Relaxed structures from a DFT study of a free-standing (210) film of 7 cation layers cut from antipolar orthorhombic (Pbca) HfO2; indexed on a 10.0 × 5.2 × 5.0 Å cell, bare

They can include metastable forms, forms that only their symmetry keeps from distorting, and reference structures, such as a clean host or a free molecule. Many lattices were held, and may come from another functional. Learned potentials proposed many of the starting structures, and made any amorphous part.

A film (28 Hf and 56 O atoms), relaxed in r2SCAN+rVV10:
84
Lattice="5.0416 0 0 0 14.4336 0 0 0 25.8" pbc="T T F"
O 4.04 2.277 7.005
O 3.564 9.494 7.005
Hf 3.633 0.413 7.773
Hf 3.971 7.63 7.773
Hf 3.855 4.061 7.914
O 0.045 5.705 7.897
O 2.64 5.753 7.879
Hf 3.748 11.278 7.914
O 2.517 12.921 7.896
O 4.963 12.97 7.879
O 1.832 1.135 8.073
O 0.731 8.352 8.074
O 0.099 3.636 9.41
O 2.463 10.853 9.41
O 4.387 0.917 9.493
O 2.592 3.542 9.455
Hf 1.361 5.424 9.511
O 3.218 8.135 9.493
O 5.012 10.759 9.455
Hf 1.201 12.64 9.511
Hf 1.287 1.859 9.824
Hf 1.275 9.076 9.824
O 0.683 7.131 10.402
O 1.88 14.348 10.401
O 3.232 5.67 10.649
O 4.373 12.887 10.649
Hf 3.869 3.76 11.248
Hf 3.735 10.977 11.248
Hf 3.763 0.243 11.403
Hf 3.841 7.46 11.403
O 2.548 2.073 11.549
O 0.014 9.29 11.549
O 0.018 1.957 11.645
O 0.7 4.71 11.566
O 2.544 9.174 11.645
O 1.863 11.927 11.566
O 2.518 7.05 13.025
O 0.045 14.267 13.025
O 3.212 4.358 13.066
O 0.006 6.977 13.099
O 4.393 11.575 13.066
O 2.557 14.194 13.098
Hf 1.311 1.571 13.306
Hf 1.252 8.788 13.306
Hf 1.293 5.301 13.417
Hf 1.27 12.518 13.417
O 0.674 3.384 13.955
O 1.889 10.601 13.956
O 3.202 1.877 14.27
O 4.403 9.094 14.27
Hf 3.754 7.137 14.789
Hf 3.85 14.354 14.788
Hf 3.845 3.703 14.946
Hf 3.76 10.92 14.946
O 0.64 0.978 15.215
O 0.021 5.505 15.154
O 1.923 8.195 15.215
O 2.541 12.722 15.154
O 2.546 5.391 15.28
O 0.016 12.608 15.28
O 3.116 0.483 16.615
O 2.556 3.243 16.601
O 4.489 7.7 16.615
O 0.007 10.459 16.601
O 0.013 3.305 16.696
O 2.55 10.522 16.696
Hf 1.283 5.016 17.029
Hf 1.281 12.233 17.028
Hf 1.249 1.593 17.124
Hf 1.315 8.81 17.123
O 1.971 6.873 17.57
O 0.593 14.089 17.571
Hf 3.686 3.368 18.329
O 4.558 5.349 18.252
Hf 3.919 10.585 18.328
O 3.048 12.566 18.252
Hf 3.797 0.053 18.384
Hf 3.808 7.27 18.384
O 4.97 1.778 18.717
O 2.636 8.995 18.717
O 2.537 1.581 18.795
O 2.055 4.408 18.77
O 0.028 8.798 18.795
O 0.51 11.624 18.77
